Relaxed structures: P63/mmc Mo2GaC(0001) on P42/nmc ZrO2(101)

8 cells of Mo2GaC(0001) on 3 of ZrO2(101), with [11-20] along [10-1]; the film is strained by +3.8% and +2.2% in the plane and −4.0% along its normal. The learned potential PET-MAD placed the film on the substrate, for up to three pairs of terminations. DFT then relaxed up to 6 Å on each side of the interface, with the rest of the substrate held and the rest of the film rigid, and the same atoms of each slab alone.

The interface (16 C, 16 Ga, 32 Mo, 84 O and 42 Zr atoms), relaxed in r2SCAN+rVV10:
190
Lattice="0 6.3232 0 -10.7875 0 0 0 0 46.08" pbc="T T F"
O -9.009 5.756 7.104
O -5.413 5.756 7.104
O -1.818 5.756 7.104
O -10.786 2.259 7.319
O -7.19 2.259 7.319
O -3.594 2.259 7.319
Zr -8.994 1.315 7.933
Zr -5.399 1.315 7.933
Zr -1.803 1.315 7.933
Zr -10.769 4.576 8.05
Zr -7.173 4.576 8.05
Zr -3.577 4.576 8.05
O -8.983 3.701 8.622
O -5.387 3.701 8.622
O -1.791 3.701 8.622
O -7.2 0.112 8.881
O -3.604 0.112 8.881
O -0.009 0.112 8.881
O -8.995 1.537 10.017
O -5.399 1.537 10.017
O -1.803 1.537 10.017
O -10.783 4.298 10.285
O -7.187 4.298 10.285
O -3.591 4.298 10.285
Zr -10.786 0.289 10.932
Zr -7.19 0.289 10.932
Zr -3.594 0.289 10.932
Zr -8.988 3.415 10.878
Zr -5.392 3.415 10.878
Zr -1.796 3.415 10.878
O -8.988 5.743 11.504
O -5.393 5.743 11.504
O -1.797 5.743 11.504
O -7.193 2.171 11.784
O -3.597 2.171 11.784
O -0.001 2.171 11.784
O -8.99 3.611 12.967
O -5.394 3.611 12.967
O -1.798 3.611 12.967
O -7.192 0.022 13.262
O -3.596 0.022 13.262
O 0 0.022 13.262
Zr -7.192 2.328 13.854
Zr -3.596 2.328 13.854
Zr 0 2.328 13.854
Zr -8.99 5.489 13.854
Zr -5.394 5.489 13.854
Zr -1.798 5.489 13.854
O -8.99 1.471 14.446
O -5.394 1.471 14.446
O -1.798 1.471 14.446
O -7.192 4.206 14.741
O -3.596 4.206 14.741
O 0 4.206 14.741
O -8.99 5.655 15.925
O -5.394 5.655 15.925
O -1.798 5.655 15.925
O -7.192 2.067 16.22
O -3.596 2.067 16.22
O 0 2.067 16.22
Zr -8.99 1.211 16.812
Zr -5.394 1.211 16.812
Zr -1.798 1.211 16.812
Zr -7.192 4.372 16.812
Zr -3.596 4.372 16.812
Zr 0 4.372 16.812
O -8.99 3.516 17.404
O -5.394 3.516 17.404
O -1.798 3.516 17.404
O -7.192 6.251 17.699
O -3.596 6.251 17.699
O 0 6.251 17.699
O -8.99 1.377 18.883
O -5.394 1.377 18.883
O -1.798 1.377 18.883
O -7.192 4.112 19.178
O -3.596 4.112 19.178
O 0 4.112 19.178
Zr -7.192 0.094 19.77
Zr -3.596 0.094 19.77
Zr 0 0.094 19.77
Zr -8.99 3.256 19.77
Zr -5.394 3.256 19.77
Zr -1.798 3.256 19.77
O -8.99 5.561 20.362
O -5.394 5.561 20.362
O -1.798 5.561 20.362
O -7.192 1.973 20.657
O -3.596 1.973 20.657
O 0 1.973 20.657
O -8.951 3.4 21.812
O -1.849 3.447 21.847
O -5.391 3.47 21.882
O -3.581 6.083 22.087
O -10.77 6.155 22.13
O -7.218 6.134 22.161
Zr -7.149 2.119 22.738
Zr -0.053 2.061 22.695
Zr -3.601 2.243 22.708
Zr -8.993 5.24 22.685
Zr -1.795 5.343 22.784
Zr -5.369 5.373 22.78
O -5.337 1.228 23.123
O -1.858 1.259 23.228
O -9.013 1.305 23.359
O -10.766 3.947 23.505
O -7.282 3.981 23.672
O -3.566 4.132 23.734
O -9.118 5.429 24.829
O -1.365 5.62 24.832
O -7.084 1.626 24.944
O -5.584 5.504 24.928
O -3.65 1.926 24.986
O -0.075 1.853 25.097
Zr -8.91 1.098 25.532
Zr -0.002 4.062 25.529
Zr -7.322 4.388 25.687
Zr -1.918 1.078 25.779
Zr -3.792 4.006 25.834
Zr -5.282 1.045 25.896
O -8.948 3.135 26.281
O -5.685 3.266 26.307
O -1.796 3.422 26.34
O -3.479 5.972 26.382
O -7.657 6.157 26.786
O -10.668 5.393 27.188
Mo -8.934 2.441 28.424
Mo -6.081 3.678 28.405
Mo -1.035 3.878 28.44
Mo -0.778 0.536 28.512
Mo -6.439 0.607 28.491
Mo -8.892 5.601 28.503
Mo -3.589 5.567 28.458
Mo -3.583 2.252 28.579
C -9.927 3.947 29.449
C -1.739 2.19 29.465
C -7.179 2.292 29.548
C -7.066 5.242 29.496
C -4.549 0.692 29.578
C -9.802 0.814 29.589
C -4.401 3.91 29.575
C -1.811 5.437 29.615
Mo -10.777 2.319 30.627
Mo -8.08 0.721 30.729
Mo -2.646 0.702 30.726
Mo -5.385 2.259 30.718
Mo -8.05 3.901 30.666
Mo -2.67 3.868 30.714
Mo -10.74 5.403 30.737
Mo -5.382 5.428 30.686
Ga -6.259 0.701 32.717
Ga -0.865 0.701 32.717
Ga -8.955 2.282 32.717
Ga -3.562 2.282 32.717
Ga -6.259 3.863 32.717
Ga -0.865 3.863 32.717
Ga -8.955 5.444 32.717
Ga -3.562 5.444 32.717
Mo -8.063 0.702 34.721
Mo -2.67 0.702 34.721
Mo -10.76 2.283 34.721
Mo -5.366 2.283 34.721
Mo -8.063 3.863 34.721
Mo -2.67 3.863 34.721
Mo -10.76 5.444 34.721
Mo -5.366 5.444 34.721
C -9.866 0.702 35.85
C -4.472 0.702 35.85
C -7.169 2.283 35.85
C -1.775 2.283 35.85
C -9.866 3.864 35.85
C -4.472 3.864 35.85
C -7.169 5.444 35.85
C -1.775 5.444 35.85
Mo -6.271 0.702 36.971
Mo -0.877 0.702 36.971
Mo -8.968 2.282 36.971
Mo -3.574 2.282 36.971
Mo -6.271 3.863 36.971
Mo -0.877 3.863 36.971
Mo -8.968 5.444 36.971
Mo -3.574 5.444 36.971
Ga -8.062 0.706 39.014
Ga -2.668 0.706 39.014
Ga -10.758 2.286 39.014
Ga -5.365 2.286 39.014
Ga -8.062 3.867 39.014
Ga -2.668 3.867 39.014
Ga -10.758 5.448 39.014
Ga -5.365 5.448 39.014

The strained slab of P63/mmc Mo2GaC(0001) alone (16 C, 16 Ga and 32 Mo atoms), relaxed in r2SCAN+rVV10:
64
Lattice="0 6.3232 0 -10.7875 0 0 0 0 24" pbc="T T F"
Mo -6.205 0.785 6.729
Mo -0.811 0.785 6.729
Mo -8.902 2.366 6.729
Mo -3.508 2.366 6.729
Mo -6.205 3.947 6.729
Mo -0.811 3.947 6.729
Mo -8.902 5.527 6.729
Mo -3.508 5.527 6.729
C -9.801 0.785 7.769
C -4.407 0.785 7.769
C -7.104 2.366 7.769
C -1.711 2.366 7.769
C -9.801 3.947 7.77
C -4.407 3.947 7.769
C -7.104 5.528 7.769
C -1.711 5.528 7.769
Mo -8.001 0.785 8.934
Mo -2.608 0.785 8.934
Mo -10.698 2.366 8.934
Mo -5.304 2.366 8.934
Mo -8.001 3.947 8.934
Mo -2.608 3.947 8.934
Mo -10.698 5.528 8.934
Mo -5.304 5.528 8.934
Ga -6.194 0.785 10.945
Ga -0.8 0.785 10.945
Ga -8.891 2.366 10.945
Ga -3.497 2.366 10.945
Ga -6.194 3.947 10.945
Ga -0.8 3.947 10.945
Ga -8.891 5.527 10.945
Ga -3.497 5.527 10.945
Mo -7.999 0.786 12.95
Mo -2.605 0.786 12.95
Mo -10.696 2.366 12.95
Mo -5.302 2.366 12.95
Mo -7.999 3.947 12.95
Mo -2.605 3.947 12.95
Mo -10.696 5.528 12.95
Mo -5.302 5.528 12.95
C -9.801 0.786 14.079
C -4.407 0.786 14.079
C -7.104 2.367 14.079
C -1.711 2.367 14.079
C -9.801 3.947 14.079
C -4.407 3.947 14.079
C -7.104 5.528 14.079
C -1.711 5.528 14.079
Mo -6.206 0.785 15.199
Mo -0.812 0.785 15.199
Mo -8.903 2.366 15.199
Mo -3.509 2.366 15.199
Mo -6.206 3.947 15.199
Mo -0.812 3.947 15.199
Mo -8.903 5.528 15.199
Mo -3.509 5.528 15.199
Ga -7.997 0.789 17.242
Ga -2.603 0.789 17.242
Ga -10.694 2.37 17.242
Ga -5.3 2.37 17.242
Ga -7.997 3.951 17.242
Ga -2.603 3.951 17.242
Ga -10.694 5.532 17.242
Ga -5.3 5.532 17.242

The interface (16 C, 16 Ga, 32 Mo, 84 O and 42 Zr atoms), relaxed in r2SCAN+rVV10:
190
Lattice="0 6.3232 0 -10.7875 0 0 0 0 46.08" pbc="T T F"
O -9.009 5.756 7.042
O -5.413 5.756 7.042
O -1.818 5.756 7.042
O -10.786 2.259 7.257
O -7.19 2.259 7.257
O -3.594 2.259 7.257
Zr -8.994 1.315 7.871
Zr -5.399 1.315 7.871
Zr -1.803 1.315 7.871
Zr -10.769 4.576 7.988
Zr -7.173 4.576 7.988
Zr -3.577 4.576 7.988
O -8.983 3.701 8.56
O -5.387 3.701 8.56
O -1.791 3.701 8.56
O -7.2 0.112 8.819
O -3.604 0.112 8.819
O -0.009 0.112 8.819
O -8.995 1.537 9.955
O -5.399 1.537 9.955
O -1.803 1.537 9.955
O -10.783 4.298 10.223
O -7.187 4.298 10.223
O -3.591 4.298 10.223
Zr -8.988 3.415 10.816
Zr -5.392 3.415 10.816
Zr -1.796 3.415 10.816
Zr -10.786 0.289 10.87
Zr -7.19 0.289 10.87
Zr -3.594 0.289 10.87
O -8.988 5.743 11.442
O -5.393 5.743 11.442
O -1.797 5.743 11.442
O -7.193 2.171 11.722
O -3.597 2.171 11.722
O -0.001 2.171 11.722
O -8.99 3.611 12.905
O -5.394 3.611 12.905
O -1.798 3.611 12.905
O -7.192 0.022 13.2
O -3.596 0.022 13.2
O 0 0.022 13.2
Zr -7.192 2.328 13.792
Zr -3.596 2.328 13.792
Zr 0 2.328 13.792
Zr -8.99 5.489 13.792
Zr -5.394 5.489 13.792
Zr -1.798 5.489 13.792
O -8.99 1.471 14.384
O -5.394 1.471 14.384
O -1.798 1.471 14.384
O -7.192 4.206 14.679
O -3.596 4.206 14.679
O 0 4.206 14.679
O -8.99 5.655 15.863
O -5.394 5.655 15.863
O -1.798 5.655 15.863
O -7.192 2.067 16.158
O -3.596 2.067 16.158
O 0 2.067 16.158
Zr -8.99 1.211 16.75
Zr -5.394 1.211 16.75
Zr -1.798 1.211 16.75
Zr -7.192 4.372 16.75
Zr -3.596 4.372 16.75
Zr 0 4.372 16.75
O -8.99 3.516 17.342
O -5.394 3.516 17.342
O -1.798 3.516 17.342
O -7.192 6.251 17.637
O -3.596 6.251 17.637
O 0 6.251 17.637
O -8.99 1.377 18.821
O -5.394 1.377 18.821
O -1.798 1.377 18.821
O -7.192 4.112 19.116
O -3.596 4.112 19.116
O 0 4.112 19.116
Zr -7.192 0.094 19.708
Zr -3.596 0.094 19.708
Zr 0 0.094 19.708
Zr -8.99 3.256 19.708
Zr -5.394 3.256 19.708
Zr -1.798 3.256 19.708
O -8.99 5.561 20.3
O -5.394 5.561 20.3
O -1.798 5.561 20.3
O -7.192 1.973 20.595
O -3.596 1.973 20.595
O 0 1.973 20.595
O -9.031 3.441 21.778
O -5.368 3.437 21.781
O -1.805 3.437 21.77
O -10.782 6.12 22.071
O -3.596 6.099 22.066
O -7.19 6.177 22.084
Zr -3.564 2.109 22.623
Zr -0.016 2.112 22.633
Zr -7.17 2.132 22.708
Zr -8.965 5.305 22.662
Zr -5.418 5.306 22.668
Zr -1.795 5.312 22.702
O -1.798 1.208 23.167
O -9.039 1.316 23.241
O -5.314 1.303 23.231
O -7.201 4.011 23.54
O -3.533 3.977 23.61
O -0.083 4.003 23.583
O -8.964 5.533 24.719
O -5.482 5.53 24.714
O -7.168 1.611 24.864
O -1.819 5.455 24.925
O -0.099 1.79 25.098
O -3.458 1.751 25.189
Zr -3.618 4.03 25.622
Zr -10.72 4.079 25.588
Zr -7.168 4.353 25.628
Zr -5.392 1.048 25.713
Zr -8.951 1.079 25.659
Zr -1.742 0.937 25.825
O -8.906 3.247 25.774
O -5.451 3.216 25.838
O -1.772 3.374 26.612
O -7.235 6.268 26.735
O -4.145 5.604 26.819
O -10.415 5.721 26.789
Ga -9.821 2.006 28.438
Ga -4.622 1.89 28.473
Ga -7.274 3.486 28.467
Ga -7.253 0.308 28.611
Ga -1.959 0.521 28.567
Ga -1.813 3.468 28.573
Ga -10.085 5.304 28.608
Ga -4.481 5.259 28.635
Mo -3.678 3.549 30.535
Mo -9.063 0.41 30.591
Mo -6.385 1.987 30.614
Mo -0.953 1.996 30.618
Mo -9.071 3.592 30.585
Mo -6.343 5.149 30.588
Mo -1.002 5.166 30.583
Mo -3.665 0.423 30.67
C -5.484 0.399 31.727
C -0.072 0.407 31.704
C -8.176 1.997 31.702
C -2.759 2.013 31.717
C -5.462 3.566 31.684
C -0.08 3.595 31.697
C -2.785 5.134 31.705
C -8.162 5.155 31.693
Mo -9.951 2 32.842
Mo -4.575 2.012 32.848
Mo -7.275 3.581 32.834
Mo -1.883 3.581 32.842
Mo -9.973 5.157 32.842
Mo -7.271 0.396 32.854
Mo -1.86 0.411 32.857
Mo -4.57 5.13 32.85
Ga -9.073 0.411 34.853
Ga -3.679 0.411 34.853
Ga -6.376 1.992 34.853
Ga -0.983 1.992 34.853
Ga -9.073 3.573 34.853
Ga -3.679 3.573 34.853
Ga -6.376 5.154 34.853
Ga -0.983 5.154 34.853
Mo -7.272 0.414 36.87
Mo -1.879 0.414 36.87
Mo -9.969 1.995 36.87
Mo -4.575 1.995 36.87
Mo -7.272 3.576 36.87
Mo -1.879 3.576 36.87
Mo -9.969 5.156 36.87
Mo -4.575 5.156 36.87
C -5.476 0.414 38.068
C -0.082 0.414 38.068
C -8.172 1.995 38.068
C -2.779 1.995 38.068
C -5.476 3.576 38.068
C -0.082 3.576 38.068
C -8.172 5.156 38.068
C -2.779 5.156 38.068
Mo -9.067 0.413 39.045
Mo -3.673 0.413 39.045
Mo -6.37 1.994 39.045
Mo -0.976 1.994 39.045
Mo -9.067 3.575 39.045
Mo -3.673 3.575 39.045
Mo -6.37 5.155 39.045
Mo -0.976 5.155 39.045

The strained slab of P63/mmc Mo2GaC(0001) alone (16 C, 16 Ga and 32 Mo atoms), relaxed in r2SCAN+rVV10:
64
Lattice="0 6.3232 0 -10.7875 0 0 0 0 24" pbc="T T F"
Ga -7.215 0.306 6.736
Ga -1.821 0.306 6.736
Ga -9.912 1.887 6.736
Ga -4.518 1.887 6.736
Ga -7.215 3.468 6.736
Ga -1.821 3.468 6.736
Ga -9.912 5.048 6.736
Ga -4.518 5.048 6.736
Mo -9.014 0.307 8.796
Mo -3.62 0.307 8.796
Mo -6.317 1.888 8.796
Mo -0.923 1.888 8.796
Mo -9.014 3.468 8.796
Mo -3.62 3.468 8.796
Mo -6.317 5.049 8.796
Mo -0.923 5.049 8.796
C -5.418 0.307 9.906
C -0.024 0.307 9.906
C -8.115 1.887 9.906
C -2.721 1.887 9.906
C -5.418 3.468 9.906
C -0.024 3.468 9.906
C -8.115 5.049 9.906
C -2.721 5.049 9.906
Mo -7.215 0.307 11.03
Mo -1.821 0.307 11.03
Mo -9.911 1.888 11.03
Mo -4.518 1.888 11.03
Mo -7.215 3.468 11.03
Mo -1.821 3.468 11.03
Mo -9.911 5.049 11.03
Mo -4.518 5.049 11.03
Ga -9.019 0.306 13.051
Ga -3.625 0.306 13.051
Ga -6.322 1.887 13.051
Ga -0.928 1.887 13.051
Ga -9.019 3.468 13.051
Ga -3.625 3.468 13.051
Ga -6.322 5.048 13.051
Ga -0.928 5.048 13.051
Mo -7.218 0.309 15.069
Mo -1.824 0.309 15.069
Mo -9.915 1.889 15.069
Mo -4.521 1.889 15.069
Mo -7.218 3.47 15.069
Mo -1.824 3.47 15.069
Mo -9.915 5.051 15.069
Mo -4.521 5.051 15.069
C -5.421 0.309 16.267
C -0.028 0.309 16.267
C -8.118 1.89 16.267
C -2.724 1.89 16.267
C -5.421 3.47 16.267
C -0.028 3.47 16.267
C -8.118 5.051 16.267
C -2.724 5.051 16.267
Mo -9.012 0.308 17.243
Mo -3.619 0.308 17.243
Mo -6.316 1.888 17.243
Mo -0.922 1.888 17.243
Mo -9.012 3.469 17.243
Mo -3.619 3.469 17.243
Mo -6.316 5.05 17.243
Mo -0.922 5.05 17.243
